Relaxed surfaces of MoAs6Si12 (R-3)

Miller indices refer to the conventional cell with roughly a = 6.4 Å, c = 32.6 Å. A slab's termination, or an adsorbate's site, needn't be the most stable one. Unless it was free, the lattice is the bulk crystal's, which may come from another functional.

A (0001) slab (12 As, 2 Mo and 24 Si atoms), relaxed in r2SCAN:
38
Lattice="6.4973 0 0 -0.0087 11.259 0 0 0 25.9922" pbc="T T F"
Mo 0.003 0.001 7.356
As 1.064 1.863 9.179
As 4.345 3.756 9.168
As 1.091 5.617 9.157
As 4.339 7.486 9.154
As 1.06 9.382 9.163
As 4.341 11.25 9.173
Si 5.407 1.878 10.238
Si 2.196 3.791 10.23
Si 5.426 5.626 10.226
Si 2.191 7.454 10.218
Si 5.404 9.36 10.228
Si 2.109 11.249 10.23
Si 5.414 1.863 12.598
Si 2.18 3.758 12.586
Si 5.417 5.632 12.586
Si 2.173 7.492 12.573
Si 5.411 9.37 12.585
Si 2.149 11.244 12.584
Si 1.092 1.873 13.394
Si 4.348 3.751 13.408
Si 1.087 5.625 13.407
Si 4.325 7.504 13.419
Si 1.08 9.363 13.406
Si 4.318 11.237 13.406
Si 1.1 1.858 15.754
Si 4.388 3.746 15.762
Si 1.094 5.635 15.765
Si 4.306 7.541 15.774
Si 1.071 9.369 15.766
Si 4.301 11.204 15.762
As 5.443 1.873 16.813
As 2.157 3.745 16.819
As 5.438 5.613 16.829
As 2.158 7.509 16.838
As 5.407 9.378 16.835
As 2.152 11.239 16.825
Mo 0.005 3.736 18.635

A (0001) slab (12 As, 2 Mo and 24 Si atoms), relaxed in r2SCAN with the first 18 atoms held:
38
Lattice="6.4973 0 0 -0.0087 11.259 0 0 0 24.1365" pbc="T T F"
Si 5.422 1.849 10.226
Si 2.18 3.768 10.225
Si 5.383 5.625 10.223
Si 2.169 7.478 10.226
Si 5.425 9.397 10.225
Si 2.13 11.255 10.223
Si 5.419 1.861 12.586
Si 2.175 3.75 12.584
Si 5.408 5.623 12.582
Si 2.166 7.491 12.586
Si 5.419 9.38 12.584
Si 2.155 11.253 12.582
Si 1.087 1.875 13.406
Si 4.342 3.742 13.41
Si 1.078 5.615 13.408
Si 4.331 7.504 13.406
Si 1.089 9.372 13.41
Si 4.322 11.245 13.408
Mo 3.246 5.625 7.304
Mo -0.007 11.255 7.304
As 4.317 3.769 9.149
As 1.108 5.621 9.148
As 1.064 9.398 9.149
As 4.353 11.251 9.148
As 1.066 1.85 9.153
As 4.311 7.479 9.153
Si 1.092 1.871 15.767
Si 4.337 3.743 15.769
Si 1.082 5.62 15.767
Si 4.336 7.501 15.767
Si 1.085 9.373 15.769
Si 4.326 11.249 15.767
As 5.422 1.865 16.82
As 2.171 3.748 16.825
As 5.414 5.623 16.825
As 2.169 7.495 16.82
As 5.416 9.377 16.825
As 2.161 11.252 16.825
